Relaxed structures from a DFT study of the aqueous equilibrium [Ni(H2O)6]²⁺ + C2F3O2⁻ ⇌ [Ni(C2F3O2)(H2O)5]⁺ + H2O; ligand, in any protonation state: trifluoroacetate

They can include metastable forms and fragments. Learned potentials proposed many of the starting structures.

A dissolved species (2 C, 3 F, 10 H, 1 Ni and 7 O atoms, charge +1, triplet), relaxed in B3LYP-D4 in a continuum of water:
23
pbc="F F F"
Ni 0.123 -0.866 0.289
O -0.724 0.9 -0.335
C -0.145 2.006 -0.491
C -1.124 3.157 -0.884
F -0.485 4.289 -1.207
F -1.952 3.436 0.145
F -1.892 2.809 -1.934
O 1.054 2.292 -0.36
O -0.163 -0.272 2.275
O 0.279 -1.498 -1.7
O 2.058 -0.095 0.312
O 0.888 -2.688 0.973
O -1.78 -1.746 0.346
H 0.521 -0.605 2.88
H -0.15 0.693 2.384
H 1.05 -2.061 -1.879
H 0.35 -0.759 -2.326
H 1.917 0.854 0.053
H 2.619 -0.477 -0.382
H 1.802 -2.869 0.699
H 0.375 -3.462 0.687
H -2.237 -1.727 -0.511
H -2.385 -1.31 0.968

A dissolved species (2 C, 3 F, 8 H, 1 Ni and 6 O atoms, charge +1, triplet), relaxed in B3LYP-D4 in a continuum of water:
20
pbc="F F F"
Ni 0.296 -0.378 -0.434
O -0.914 0.007 1.319
C -0.619 1.22 1.196
C -1.217 2.205 2.233
F -0.776 3.455 2.055
F -0.902 1.827 3.483
F -2.56 2.222 2.138
O 0.117 1.661 0.286
O 1.578 -0.147 -2.034
O 0.087 -2.419 -0.642
O -1.348 -0.051 -1.653
O 1.941 -0.639 0.801
H -1.442 -0.69 -2.379
H 1.64 -0.929 -2.608
H -0.318 -2.705 -1.478
H 2.646 -1.191 0.424
H -2.197 -0.073 -1.179
H 1.73 -1.039 1.661
H 0.913 -2.925 -0.565
H 1.343 0.588 -2.626

A dissolved species (2 C, 3 F, 10 H, 1 Ni and 7 O atoms, charge +1, triplet), relaxed in B3LYP-D4 in a continuum of water:
23
pbc="F F F"
Ni -0.299 0.79 0.257
O -0.197 -1.104 -0.542
C 0.666 -1.987 -0.3
C 0.472 -3.277 -1.16
F -0.723 -3.845 -0.906
F 1.416 -4.198 -0.928
F 0.504 -2.983 -2.475
O 1.611 -1.965 0.501
O 1.307 0.478 1.541
O 0.941 1.528 -1.264
O -1.563 0.112 1.783
O -0.53 2.762 0.927
O -1.986 1.072 -0.946
H -1.221 0.287 2.675
H 0.931 0.963 -2.054
H -2.039 0.446 -1.687
H 2.052 1.08 1.387
H 0.153 3.368 0.597
H 1.624 -0.428 1.286
H -2.447 0.516 1.763
H 1.875 1.576 -1
H -2.039 1.954 -1.35
H -0.507 2.854 1.894

A dissolved species (2 C, 3 F, 10 H, 1 Ni and 7 O atoms, charge +1, triplet), relaxed in B3LYP-D4 in a continuum of water:
23
pbc="F F F"
Ni -0.36 0.73 0.025
O 0.919 -0.825 -0.402
C 0.877 -1.991 0.069
C 1.957 -2.936 -0.548
F 1.955 -4.153 0.01
F 1.748 -3.094 -1.871
F 3.192 -2.419 -0.396
O 0.114 -2.468 0.92
O -1.596 2.403 0.291
O 0.987 1.46 1.454
O -1.707 -0.016 -1.399
O -1.387 -0.335 1.486
O 0.664 1.814 -1.437
H -0.941 -1.222 1.468
H -1.317 2.977 1.024
H -2.52 2.174 0.485
H 1.441 2.273 1.174
H 0.584 1.674 2.311
H -2.494 -0.418 -0.997
H -2.05 0.66 -2.008
H -1.26 0.013 2.383
H 0.114 2.447 -1.927
H 1.079 1.253 -2.114

A dissolved species with 12 outer waters (2 C, 3 F, 34 H, 1 Ni and 19 O atoms, charge +1, triplet), relaxed in B3LYP-D4 in a continuum of water:
59
pbc="F F F"
Ni -0.298 -0.374 -0.285
O 0.968 -2.007 -0.322
C 1.091 -2.922 0.523
C 2.266 -3.915 0.256
F 1.783 -5.084 -0.218
F 3.147 -3.451 -0.639
F 2.941 -4.19 1.386
O 0.399 -3.17 1.526
O -1.465 1.357 -0.392
O 0.981 0.532 1.087
O -1.668 -1.309 -1.62
O -1.359 -1.174 1.361
O 0.759 0.297 -1.986
H -0.815 -1.975 1.587
H -1.083 2.152 0.07
H -2.394 1.271 -0.062
H 1.391 1.398 0.817
H 0.458 0.733 1.899
H -2.516 -1.5 -1.149
H -1.887 -0.664 -2.323
H -1.267 -0.553 2.127
H 0.082 0.657 -2.6
H 1.167 -0.471 -2.48
O -1.628 1.101 -3.125
H -1.958 1.731 -3.782
H -1.75 1.516 -2.243
O -3.725 -1.593 0.159
H -2.967 -1.595 0.792
H -4.278 -2.358 0.376
O 1.782 -1.771 -3.354
H 1.056 -2.438 -3.256
H 1.822 -1.574 -4.302
O -4.02 1.089 0.512
H -4.718 1.507 -0.015
H -4.13 0.114 0.396
O -0.815 0.785 3.14
H -1.601 1.393 3.078
H -0.669 0.615 4.082
O 3.416 -0.633 1.72
H 3.345 -1.178 2.518
H 2.494 -0.353 1.517
O 4.355 1.959 1.989
H 4.09 1.006 1.988
H 4.358 2.22 2.923
O -3.044 2.267 2.826
H -2.902 3.201 2.606
H -3.449 1.873 2.019
O -0.451 3.548 0.825
H 0.524 3.409 0.806
H -0.694 3.493 1.762
O 2.207 2.87 0.528
H 2.472 2.75 -0.418
H 3.007 2.661 1.07
O 2.737 2.241 -2.064
H 2.473 2.89 -2.734
H 2.032 1.551 -2.083
O -0.328 -3.442 -2.827
H -0.842 -3.74 -3.593
H -0.882 -2.751 -2.399
